Relaxed structures from a DFT study of these cases:
- the reaction butanal → C4H7O* + H* (as an enolate) on hydroxylated monoclinic ZrO2(-111), with 4.5 bridging OH per nm²
- the reaction butanal → butanal* (bound by its C and its O) on hydroxylated monoclinic ZrO2(-111), with 4.5 bridging OH per nm²
- the reaction O-H* + butanal → O-(butanal·H)* on hydroxylated monoclinic ZrO2(-111), with 4.5 bridging OH per nm²
- the reaction butanal → C4H8O* (in which its C bonds to the surface's O) on hydroxylated monoclinic ZrO2(-111), with 4.5 bridging OH per nm²
- butanal adsorbed on hydroxylated monoclinic ZrO2(-111), with 4.5 bridging OH per nm²

They can include metastable forms and reference structures, such as a clean host or a free molecule. Learned potentials proposed many of the starting structures, and made any amorphous part.

A slab (H12O78Zr36), relaxed in r2SCAN+rVV10 with the first 45 atoms held:
126
Lattice="11.9703 0 0 -4.9808 11.1149 0 0 0 30" pbc="T T F"
H 0.136 2.003 6.001
H 6.455 5.707 6.001
H 0.808 9.414 6
H 7.439 2.71 6.131
H 1.79 6.416 6.131
H -3.862 10.115 6.135
O -0.314 2.757 6.399
O 6.005 6.461 6.4
O 0.357 10.167 6.4
O 7.946 3.331 6.665
O 2.297 7.037 6.664
O -3.355 10.739 6.665
O 10.665 0.424 7.316
O 5.014 4.129 7.315
O -0.636 7.834 7.316
O 4.15 0.677 7.63
O 8.146 0.699 7.563
Zr 9.684 2.355 7.648
O -1.501 4.382 7.631
O 2.496 4.404 7.561
Zr 4.033 6.059 7.648
O -3.154 8.109 7.562
O 4.819 8.087 7.63
Zr -1.617 9.764 7.648
Zr 3.741 2.632 8.046
Zr -1.91 6.337 8.046
Zr 4.411 10.042 8.046
Zr 6.226 0.108 8.101
Zr 0.575 3.813 8.1
Zr 6.894 7.518 8.101
O 1.75 2.014 8.175
O 8.07 5.719 8.178
O 2.42 9.424 8.178
Zr 0.501 0.4 8.405
Zr 6.821 4.106 8.405
Zr 1.17 7.811 8.405
O 5.89 2.14 8.743
O 0.24 5.845 8.743
O 6.559 9.55 8.743
O -0.659 2.231 9.026
O 5.661 5.936 9.027
O 0.01 9.641 9.027
O 8.57 3.07 9.241
O 2.919 6.775 9.241
O -2.731 10.48 9.24
O 3.808 3.005 9.983
O -1.85 6.714 9.99
O 4.457 10.405 9.99
O 6.684 0.187 10.322
O 1.031 3.904 10.309
O 7.349 7.609 10.326
O 0.232 0.307 10.539
O 6.558 4.019 10.55
O 0.92 7.727 10.544
Zr -0.107 5.74 10.834
Zr 6.232 9.446 10.847
Zr 5.566 2.028 10.855
O 4.249 0.465 11.024
O -1.404 4.171 11.02
O 4.92 7.871 11.052
Zr -0.29 2.334 11.164
Zr 6.05 6.041 11.201
Zr 0.387 9.745 11.177
Zr 8.613 3.556 11.261
Zr 2.986 7.274 11.271
Zr -2.682 10.962 11.256
O 9.734 1.723 11.408
O 4.081 5.435 11.443
O -1.56 9.137 11.405
Zr 2.782 3.842 11.543
Zr 8.419 0.157 11.591
Zr -2.874 7.571 11.593
O 1.768 1.864 11.859
O 8.128 5.578 11.859
O 2.442 9.272 11.913
O 7.295 1.994 12.109
O 1.647 5.704 12.097
O -3.996 9.408 12.111
O 4.538 2.893 12.447
O 5.2 10.308 12.434
O -1.061 6.627 12.454
O -0.239 2.814 13.186
O 6.112 6.454 13.215
O 0.423 10.206 13.212
O 8.971 3.652 13.395
O -2.315 11.073 13.391
O 3.303 7.363 13.495
O 2.43 3.725 13.618
O 8.072 0.062 13.685
O -3.196 7.453 13.674
Zr 1.508 1.765 14.01
Zr 7.856 5.471 14.025
Zr 2.172 9.189 14.069
O 6.54 3.874 14.248
Zr 2.061 5.726 14.177
O 0.257 0.179 14.256
Zr 7.722 2.091 14.33
Zr -3.533 9.494 14.323
Zr 4.55 3.313 14.395
Zr -1.051 6.965 14.407
Zr 5.242 10.688 14.374
O 0.973 7.549 14.482
O 9.817 1.523 14.804
Zr -1.36 3.528 14.781
O 0.185 5.146 14.817
O -1.474 8.927 14.795
O 6.49 8.932 14.782
Zr -0.694 10.975 14.796
O 5.791 1.514 14.856
Zr 5.056 7.33 14.895
O 3.931 5.262 14.985
O 3.299 1.797 15.109
O -2.298 5.456 15.108
O 3.95 9.219 15.138
O 6.828 6.259 15.676
O 0.386 2.552 15.755
O 1.029 10.029 15.775
O 8.607 3.149 16.022
O -2.645 10.574 16.017
H 0.904 3.173 16.278
H 1.538 10.613 16.346
H 1.882 0.208 16.422
H 8.158 3.898 16.43
H 6.857 6.35 16.631
O 4.723 7.242 16.877
H 4.289 8.02 17.237

A slab (C4H20O79Zr36), relaxed in r2SCAN+rVV10 with the first 45 atoms held:
139
Lattice="11.9703 0 0 -4.9808 11.1149 0 0 0 30" pbc="T T F"
H 0.136 2.003 6.001
H 6.455 5.707 6.001
H 0.808 9.414 6
H 7.439 2.71 6.131
H 1.79 6.416 6.131
H -3.862 10.115 6.135
O -0.314 2.757 6.399
O 6.005 6.461 6.4
O 0.357 10.167 6.4
O 7.946 3.331 6.665
O 2.297 7.037 6.664
O -3.355 10.739 6.665
O 10.665 0.424 7.316
O 5.014 4.129 7.315
O -0.636 7.834 7.316
O 4.15 0.677 7.63
O 8.146 0.699 7.563
Zr 9.684 2.355 7.648
O -1.501 4.382 7.631
O 2.496 4.404 7.561
Zr 4.033 6.059 7.648
O -3.154 8.109 7.562
O 4.819 8.087 7.63
Zr -1.617 9.764 7.648
Zr 3.741 2.632 8.046
Zr -1.91 6.337 8.046
Zr 4.411 10.042 8.046
Zr 6.226 0.108 8.101
Zr 0.575 3.813 8.1
Zr 6.894 7.518 8.101
O 1.75 2.014 8.175
O 8.07 5.719 8.178
O 2.42 9.424 8.178
Zr 0.501 0.4 8.405
Zr 6.821 4.106 8.405
Zr 1.17 7.811 8.405
O 5.89 2.14 8.743
O 0.24 5.845 8.743
O 6.559 9.55 8.743
O -0.659 2.231 9.026
O 5.661 5.936 9.027
O 0.01 9.641 9.027
O 8.57 3.07 9.241
O 2.919 6.775 9.241
O -2.731 10.48 9.24
O 3.798 3.027 9.985
O -1.846 6.725 9.989
O 4.471 10.43 9.981
O 6.68 0.19 10.307
O 1.035 3.913 10.316
O 7.36 7.6 10.315
O 0.237 0.319 10.55
O 6.565 4.025 10.55
O 0.912 7.723 10.541
Zr 5.559 2.029 10.837
Zr -0.087 5.74 10.844
Zr 6.237 9.44 10.839
O 4.24 0.469 11.001
O -1.408 4.174 10.992
O 4.919 7.868 10.986
Zr -0.28 2.353 11.187
Zr 6.04 6.042 11.173
Zr 2.978 7.265 11.244
Zr 0.376 9.75 11.165
Zr 8.626 3.554 11.27
Zr -2.693 10.995 11.281
O 9.752 1.718 11.445
O 4.095 5.432 11.441
O -1.561 9.142 11.428
Zr 8.419 0.156 11.565
Zr 2.764 3.849 11.581
Zr -2.871 7.574 11.579
O 1.755 1.904 11.893
O 8.12 5.577 11.887
O 2.442 9.283 11.873
O 7.289 1.983 12.092
O 1.664 5.706 12.124
O -3.998 9.399 12.099
O 4.528 2.872 12.436
O -1.083 6.6 12.448
O 5.178 10.249 12.426
O -0.237 2.961 13.207
O 6.136 6.572 13.188
O 0.447 10.256 13.191
O 8.97 3.613 13.398
O 3.402 7.391 13.388
O -2.288 11.066 13.391
O 8.092 0.052 13.667
O 2.465 3.802 13.71
O -3.183 7.475 13.693
Zr 7.902 5.458 14.011
Zr 2.199 9.212 14.007
O 0.243 0.156 14.12
Zr 1.452 1.854 14.135
O 6.578 3.898 14.232
O 0.966 7.578 14.181
Zr 7.734 2.088 14.302
Zr 2.276 5.831 14.281
Zr -3.538 9.524 14.301
Zr 4.598 3.264 14.366
Zr -1.047 7.048 14.372
Zr 5.268 10.665 14.353
O 5.825 1.496 14.839
O 9.787 1.482 14.846
O 4.243 5.258 14.782
Zr 5.049 7.287 14.783
O -1.467 8.951 14.82
Zr -0.694 10.992 14.766
Zr -1.359 3.389 14.909
O 6.52 8.918 14.884
O -2.219 5.441 15.004
O 3.339 1.783 15.114
O 4.002 9.188 15.111
O 0.375 5.353 15.272
O 0.362 2.464 15.669
O 6.781 6.275 15.757
O 1.059 9.968 15.754
O 8.566 3.133 16.026
O 3.077 6.883 16.032
O -2.702 10.591 16.01
H 7.295 6.899 16.279
H 1.572 10.576 16.297
H 1.83 0.222 16.425
H 8.124 3.878 16.448
H 2.662 7.671 16.4
C 0.294 5.323 16.699
H 0.255 7.462 16.753
H -0.011 3.432 16.943
H -1.33 6.667 16.999
O -0.558 4.255 17.085
H 1.298 5.138 17.102
C -0.259 6.624 17.246
H -0.132 8.946 18.742
C -0.104 6.779 18.754
H 0.957 6.691 19.008
H -1.709 8.216 19.008
C -0.646 8.118 19.236
H -0.617 5.953 19.252
H -0.521 8.234 20.314

A slab (H12O78Zr36), relaxed in r2SCAN+rVV10 with the first 45 atoms held:
126
Lattice="11.9703 0 0 -4.9808 11.1149 0 0 0 30" pbc="T T F"
H 0.136 2.003 6.001
H 6.455 5.707 6.001
H 0.808 9.414 6
H 7.439 2.711 6.131
H 1.79 6.416 6.131
H -3.862 10.115 6.135
O -0.314 2.757 6.399
O 6.005 6.461 6.4
O 0.357 10.167 6.4
O 7.946 3.331 6.665
O 2.297 7.037 6.664
O -3.355 10.739 6.665
O 10.665 0.424 7.316
O 5.014 4.129 7.315
O -0.636 7.834 7.316
O 4.149 0.677 7.63
O 8.146 0.699 7.563
Zr 9.684 2.355 7.648
O -1.501 4.382 7.631
O 2.496 4.404 7.561
Zr 4.033 6.059 7.648
O -3.155 8.109 7.562
O 4.819 8.087 7.63
Zr -1.617 9.764 7.648
Zr 3.741 2.632 8.046
Zr -1.91 6.337 8.046
Zr 4.411 10.042 8.046
Zr 6.226 0.108 8.101
Zr 0.575 3.813 8.1
Zr 6.894 7.518 8.101
O 1.751 2.014 8.175
O 8.07 5.719 8.178
O 2.42 9.424 8.178
Zr 0.501 0.4 8.405
Zr 6.821 4.106 8.405
Zr 1.17 7.811 8.405
O 5.89 2.14 8.743
O 0.24 5.845 8.743
O 6.559 9.55 8.743
O -0.659 2.231 9.026
O 5.661 5.936 9.027
O 0.01 9.641 9.027
O 8.57 3.07 9.241
O 2.919 6.775 9.241
O -2.731 10.48 9.241
O 3.791 2.999 10
O -1.847 6.729 9.989
O 4.46 10.426 9.979
O 6.678 0.2 10.308
O 1.04 3.893 10.332
O 7.349 7.589 10.303
O 0.247 0.325 10.541
O 6.563 4.02 10.547
O 0.913 7.719 10.542
Zr 5.554 2.03 10.85
Zr 6.232 9.437 10.836
Zr -0.092 5.739 10.859
O 4.241 0.461 11.039
O -1.401 4.178 11.02
O 4.919 7.872 11.038
Zr 0.399 9.739 11.127
Zr -0.278 2.339 11.176
Zr 6.042 6.038 11.171
Zr 8.619 3.567 11.259
Zr 2.974 7.247 11.258
Zr -2.693 10.951 11.286
O 9.737 1.745 11.407
O 4.084 5.417 11.407
O -1.542 9.142 11.444
Zr 8.426 0.174 11.572
Zr 2.774 3.85 11.611
Zr -2.88 7.58 11.581
O 1.778 1.85 11.926
O 8.109 5.592 11.888
O 2.462 9.278 11.863
O 7.302 2.003 12.112
O 1.653 5.691 12.127
O -4.01 9.396 12.058
O 5.228 10.364 12.405
O 4.548 2.878 12.469
O -1.102 6.618 12.456
O 0.502 10.285 13.137
O -0.224 2.82 13.202
O 6.079 6.458 13.192
O 8.991 3.675 13.396
O 3.343 7.358 13.396
O -2.382 11.025 13.487
O 8.103 0.046 13.672
O 2.439 3.727 13.724
O -3.177 7.484 13.694
Zr 7.833 5.49 14.034
Zr 2.234 9.174 14.012
Zr 1.509 1.765 14.074
Zr 7.8 2.1 14.326
O 6.594 3.882 14.322
Zr 2.096 5.779 14.342
O 0.927 7.614 14.253
Zr 4.595 3.246 14.415
Zr -1.066 7.026 14.4
Zr -3.595 9.43 14.435
Zr 5.242 10.66 14.351
O 0.268 0.157 14.5
O 6.359 8.837 14.583
Zr -0.555 10.958 14.662
O 9.831 1.525 14.79
Zr -1.345 3.586 14.782
O 0.157 5.23 14.8
O 4.18 5.197 14.805
Zr 4.96 7.241 14.775
O 5.876 1.486 14.851
O -1.455 9.057 14.925
O 3.339 1.671 15.134
O -2.328 5.51 15.111
O 3.959 9.197 15.153
O 1.103 9.985 15.73
O 0.363 2.633 15.774
O 6.743 6.355 15.757
O 8.705 3.17 16.035
O 2.985 6.846 16.019
H 7.29 7.014 16.209
H 1.624 10.612 16.242
H 0.135 1.908 16.364
H 8.262 3.922 16.444
H 2.535 7.595 16.425
O -3.613 9.282 16.445
H 7.534 9.435 16.913

A slab (C4H20O79Zr36), relaxed in r2SCAN+rVV10 with the first 45 atoms held:
139
Lattice="11.9703 0 0 -4.9808 11.1149 0 0 0 30" pbc="T T F"
H 0.136 2.003 6.001
H 6.455 5.707 6.001
H 0.808 9.414 6
H 7.439 2.71 6.131
H 1.79 6.416 6.131
H -3.862 10.115 6.135
O -0.314 2.757 6.399
O 6.005 6.461 6.4
O 0.357 10.167 6.4
O 7.946 3.331 6.665
O 2.297 7.037 6.664
O -3.355 10.739 6.665
O 10.665 0.424 7.316
O 5.014 4.129 7.315
O -0.636 7.834 7.316
O 4.15 0.677 7.63
O 8.146 0.699 7.563
Zr 9.684 2.355 7.648
O -1.501 4.382 7.631
O 2.496 4.404 7.561
Zr 4.033 6.059 7.648
O -3.154 8.109 7.562
O 4.819 8.087 7.63
Zr -1.617 9.764 7.648
Zr 3.741 2.632 8.046
Zr -1.91 6.337 8.046
Zr 4.411 10.042 8.046
Zr 6.226 0.108 8.101
Zr 0.575 3.813 8.1
Zr 6.894 7.518 8.101
O 1.75 2.014 8.175
O 8.07 5.719 8.178
O 2.42 9.424 8.178
Zr 0.501 0.4 8.405
Zr 6.821 4.106 8.405
Zr 1.17 7.811 8.405
O 5.89 2.14 8.743
O 0.24 5.845 8.743
O 6.559 9.55 8.743
O -0.659 2.231 9.026
O 5.661 5.936 9.027
O 0.01 9.641 9.027
O 8.57 3.07 9.241
O 2.919 6.775 9.241
O -2.731 10.48 9.241
O 3.793 3 9.994
O -1.851 6.728 9.986
O 4.467 10.431 9.978
O 6.678 0.199 10.313
O 1.038 3.894 10.322
O 7.352 7.595 10.308
O 0.246 0.321 10.543
O 6.563 4.02 10.545
O 0.909 7.721 10.543
Zr 5.558 2.031 10.847
Zr -0.092 5.736 10.85
Zr 6.233 9.438 10.838
O 4.245 0.461 11.046
O -1.405 4.173 11.006
O 4.92 7.869 11.02
Zr -0.28 2.339 11.173
Zr 6.038 6.041 11.171
Zr 0.397 9.742 11.155
Zr 8.62 3.563 11.259
Zr 2.971 7.253 11.255
Zr -2.685 10.955 11.281
O 9.742 1.736 11.42
O 4.088 5.422 11.408
O -1.549 9.141 11.442
Zr 8.425 0.166 11.572
Zr 2.773 3.86 11.593
Zr -2.881 7.576 11.579
O 1.78 1.856 11.909
O 8.102 5.585 11.887
O 2.465 9.279 11.857
O 7.304 2.002 12.112
O 1.651 5.696 12.113
O -4 9.404 12.074
O -1.115 6.6 12.441
O 5.205 10.312 12.412
O 4.547 2.888 12.452
O -0.219 2.857 13.19
O 6.085 6.49 13.197
O 0.487 10.234 13.178
O 8.997 3.671 13.399
O 3.346 7.356 13.391
O -2.335 11.053 13.502
O 8.104 0.048 13.672
O 2.441 3.749 13.695
O -3.201 7.476 13.687
Zr 1.511 1.786 14.046
Zr 7.836 5.491 14.031
Zr 2.227 9.171 14.005
O 0.93 7.588 14.239
O 0.25 0.179 14.287
Zr 7.796 2.092 14.326
O 6.596 3.879 14.298
Zr 2.098 5.781 14.336
Zr 4.595 3.269 14.391
Zr -1.062 7.007 14.377
Zr -3.576 9.465 14.377
Zr 5.251 10.661 14.352
O 6.421 8.855 14.706
O 5.86 1.486 14.848
O 9.834 1.516 14.804
Zr -1.342 3.583 14.78
O 0.163 5.206 14.818
O 4.179 5.211 14.804
Zr 4.96 7.25 14.78
Zr -0.561 10.982 14.752
O -1.482 8.988 14.87
O 3.324 1.753 15.132
O -2.334 5.509 15.123
O 3.975 9.18 15.134
O 1.132 9.939 15.723
O 0.344 2.572 15.772
O 6.712 6.298 15.769
O 8.685 3.162 16.035
O 2.982 6.85 16.021
H 0.058 1.799 16.273
H 7.22 6.92 16.303
H 8.232 3.916 16.43
H 2.528 7.605 16.413
O -3.45 9.962 16.382
H 1.61 10.475 16.362
H 3.135 0.694 16.944
O -1.41 10.94 16.926
H -1.839 9.002 17.21
C -2.427 9.924 17.275
H -3.265 7.417 18.023
H 7.115 9.305 18.444
H 1.661 0.077 18.738
C -2.913 10.175 18.689
C 8.447 7.72 19.042
C -3.99 9.171 19.1
H 7.669 7.042 19.396
H -2.058 10.126 19.371
H -2.635 7.562 19.659
H 7.649 9.406 20.115

A slab (C4H20O79Zr36), relaxed in r2SCAN+rVV10 with the first 45 atoms held:
139
Lattice="11.9703 0 0 -4.9808 11.1149 0 0 0 30" pbc="T T F"
H 0.136 2.003 6.001
H 6.455 5.707 6.001
H 0.808 9.414 6
H 7.439 2.711 6.131
H 1.79 6.416 6.131
H -3.862 10.115 6.135
O -0.314 2.757 6.399
O 6.005 6.461 6.4
O 0.357 10.167 6.4
O 7.946 3.331 6.665
O 2.297 7.037 6.664
O -3.355 10.739 6.665
O 10.665 0.424 7.316
O 5.014 4.129 7.315
O -0.636 7.834 7.316
O 4.149 0.677 7.63
O 8.146 0.699 7.563
Zr 9.684 2.355 7.648
O -1.501 4.382 7.631
O 2.496 4.404 7.561
Zr 4.033 6.059 7.648
O -3.155 8.109 7.562
O 4.819 8.087 7.63
Zr -1.617 9.764 7.648
Zr 3.741 2.632 8.046
Zr -1.91 6.337 8.046
Zr 4.411 10.042 8.046
Zr 6.226 0.108 8.101
Zr 0.575 3.813 8.1
Zr 6.894 7.518 8.101
O 1.751 2.014 8.175
O 8.07 5.719 8.178
O 2.42 9.424 8.178
Zr 0.501 0.4 8.405
Zr 6.821 4.106 8.405
Zr 1.17 7.811 8.405
O 5.89 2.14 8.743
O 0.24 5.845 8.743
O 6.559 9.55 8.743
O -0.659 2.231 9.026
O 5.661 5.936 9.027
O 0.01 9.641 9.027
O 8.57 3.07 9.241
O 2.919 6.775 9.241
O -2.731 10.48 9.241
O 3.789 2.993 9.996
O -1.849 6.723 9.987
O 4.464 10.427 9.979
O 6.675 0.202 10.313
O 1.039 3.889 10.33
O 7.351 7.592 10.305
O 0.248 0.322 10.542
O 6.561 4.019 10.544
O 0.91 7.722 10.544
Zr 5.555 2.031 10.847
Zr 6.233 9.438 10.838
Zr -0.089 5.737 10.852
O -1.399 4.173 11.019
O 4.921 7.873 11.031
O 4.243 0.46 11.057
Zr -0.279 2.335 11.176
Zr 6.038 6.037 11.168
Zr 0.397 9.745 11.161
Zr 8.621 3.564 11.256
Zr 2.972 7.255 11.253
Zr -2.686 10.947 11.287
O 9.738 1.741 11.405
O 4.081 5.422 11.402
O -1.549 9.136 11.441
Zr 8.426 0.172 11.57
Zr 2.773 3.855 11.602
Zr -2.88 7.571 11.574
O 1.78 1.843 11.927
O 8.104 5.585 11.882
O 2.467 9.283 11.854
O 7.301 2.004 12.112
O 1.651 5.698 12.116
O -4.006 9.397 12.074
O -1.108 6.6 12.446
O 5.227 10.355 12.409
O 4.551 2.898 12.452
O -0.237 2.805 13.206
O 6.077 6.456 13.191
O 0.485 10.236 13.184
O 8.985 3.67 13.395
O 3.351 7.363 13.388
O -2.356 11.019 13.517
O 8.102 0.048 13.668
O 2.431 3.751 13.701
O -3.191 7.463 13.681
Zr 7.833 5.483 14.027
Zr 2.228 9.178 14.003
Zr 1.503 1.757 14.066
O 0.929 7.598 14.226
Zr 7.794 2.094 14.32
O 6.594 3.879 14.326
Zr 2.101 5.79 14.325
Zr 4.59 3.264 14.394
Zr -1.058 7.009 14.384
Zr -3.577 9.418 14.394
Zr 5.251 10.663 14.354
O 0.276 0.146 14.459
O 6.378 8.836 14.604
O 5.859 1.483 14.846
O 9.83 1.528 14.781
Zr -1.353 3.564 14.793
O 4.174 5.207 14.818
Zr 4.963 7.249 14.772
Zr -0.564 10.989 14.766
O 0.179 5.23 14.87
O -1.478 8.995 14.907
O 3.317 1.745 15.1
O -2.323 5.491 15.108
O 3.974 9.196 15.148
O 1.158 9.938 15.728
O 0.375 2.623 15.776
O 6.747 6.353 15.759
O 8.691 3.158 16.037
O 2.975 6.859 16.02
H 7.288 7.034 16.186
H 0.891 3.25 16.293
H 1.657 10.515 16.312
H 8.239 3.916 16.426
H 2.526 7.627 16.392
O -3.6 9.294 16.459
H 7.538 9.547 16.868
O -1.183 10.94 16.969
H -1.363 8.955 17.236
H 1.245 0.757 17.55
C -1.551 9.963 17.62
C 1.102 0.747 18.631
H 0.3 0.041 18.862
H 0.757 1.74 18.925
C -2.096 10.098 18.997
H 3.166 1.102 19.135
H -2.864 9.33 19.127
C 2.385 0.373 19.364
H -1.266 9.791 19.653
H 2.222 0.411 20.444

A slab (C4H20O79Zr36), relaxed in r2SCAN+rVV10 with the first 45 atoms held:
139
Lattice="11.9703 0 0 -4.9808 11.1149 0 0 0 30" pbc="T T F"
H 0.136 2.003 6.001
H 6.455 5.707 6.001
H 0.808 9.414 6
H 7.439 2.71 6.131
H 1.79 6.416 6.131
H -3.862 10.115 6.135
O -0.314 2.757 6.399
O 6.005 6.461 6.4
O 0.357 10.167 6.4
O 7.946 3.331 6.665
O 2.297 7.037 6.664
O -3.355 10.739 6.665
O 10.665 0.424 7.316
O 5.014 4.129 7.315
O -0.636 7.834 7.316
O 4.15 0.677 7.63
O 8.146 0.699 7.563
Zr 9.684 2.355 7.648
O -1.501 4.382 7.631
O 2.496 4.404 7.561
Zr 4.033 6.059 7.648
O -3.154 8.109 7.562
O 4.819 8.087 7.63
Zr -1.617 9.764 7.648
Zr 3.741 2.632 8.046
Zr -1.91 6.337 8.046
Zr 4.411 10.042 8.046
Zr 6.226 0.108 8.101
Zr 0.575 3.813 8.1
Zr 6.894 7.518 8.101
O 1.75 2.014 8.175
O 8.07 5.719 8.178
O 2.42 9.424 8.178
Zr 0.501 0.4 8.405
Zr 6.821 4.106 8.405
Zr 1.17 7.811 8.405
O 5.89 2.14 8.743
O 0.24 5.845 8.743
O 6.559 9.55 8.743
O -0.659 2.231 9.026
O 5.661 5.936 9.027
O 0.01 9.641 9.027
O 8.57 3.07 9.241
O 2.919 6.775 9.241
O -2.731 10.48 9.241
O 3.8 3.022 9.986
O -1.855 6.722 9.98
O 4.461 10.406 9.995
O 6.688 0.187 10.324
O 1.031 3.889 10.307
O 7.348 7.61 10.313
O 0.242 0.313 10.545
O 6.561 4.017 10.543
O 0.916 7.732 10.542
Zr -0.087 5.733 10.838
Zr 6.227 9.44 10.849
Zr 5.56 2.031 10.85
O 4.247 0.469 11.01
O -1.399 4.166 11.028
O 4.915 7.87 11.052
Zr -0.281 2.334 11.17
Zr 6.048 6.038 11.155
Zr 0.389 9.747 11.171
Zr 8.622 3.548 11.256
Zr 2.965 7.246 11.281
Zr -2.681 10.973 11.258
O 9.736 1.716 11.404
O 4.101 5.435 11.44
O -1.561 9.149 11.414
Zr 8.424 0.153 11.596
Zr 2.77 3.87 11.576
Zr -2.874 7.578 11.576
O 1.783 1.879 11.884
O 8.116 5.574 11.86
O 2.449 9.26 11.914
O 7.302 1.991 12.113
O 1.65 5.699 12.071
O -3.998 9.411 12.115
O 4.538 2.898 12.44
O -1.101 6.63 12.414
O 5.217 10.299 12.454
O -0.24 2.766 13.194
O 6.136 6.528 13.177
O 0.447 10.251 13.19
O 8.996 3.651 13.391
O -2.311 11.08 13.399
O 3.3 7.339 13.513
O 8.088 0.042 13.696
O 2.449 3.764 13.683
O -3.199 7.455 13.674
Zr 1.513 1.782 14.029
Zr 7.875 5.466 14.008
Zr 2.175 9.196 14.05
O 6.583 3.883 14.245
O 0.276 0.172 14.317
Zr 7.748 2.076 14.337
Zr -3.505 9.5 14.327
Zr 4.589 3.299 14.377
Zr 2.074 5.737 14.388
Zr -1.068 6.953 14.36
O 0.935 7.581 14.388
Zr 5.264 10.676 14.395
O 0.087 5.138 14.654
Zr 5.083 7.268 14.75
O 5.813 1.499 14.812
O 9.828 1.503 14.807
Zr -1.361 3.543 14.778
O -1.468 8.928 14.794
O 6.526 8.89 14.849
Zr -0.676 10.993 14.78
O 4.182 5.279 14.861
O 3.316 1.801 15.119
O -2.347 5.479 15.141
O 3.988 9.166 15.134
O 6.776 6.239 15.733
O 0.404 2.617 15.766
O 1.003 9.994 15.778
O 8.634 3.144 16.022
O -2.607 10.567 16.04
H 0.68 9.214 16.245
H 0.918 3.268 16.258
H 7.274 6.799 16.336
H 1.921 0.208 16.433
H 8.183 3.901 16.412
O 2.132 5.933 16.432
O 4.07 7.19 16.831
H 3.642 8.06 16.863
H 0.28 7.202 17.11
C 3.122 6.16 17.329
H 3.786 5.294 17.449
H 2.148 8.656 18.005
C 0.264 7.608 18.123
H -0.34 8.519 18.144
C 1.685 7.87 18.619
C 2.584 6.63 18.675
H -0.235 6.868 18.754
H 2.024 5.794 19.105
H 3.44 6.814 19.33
H 1.634 8.298 19.623
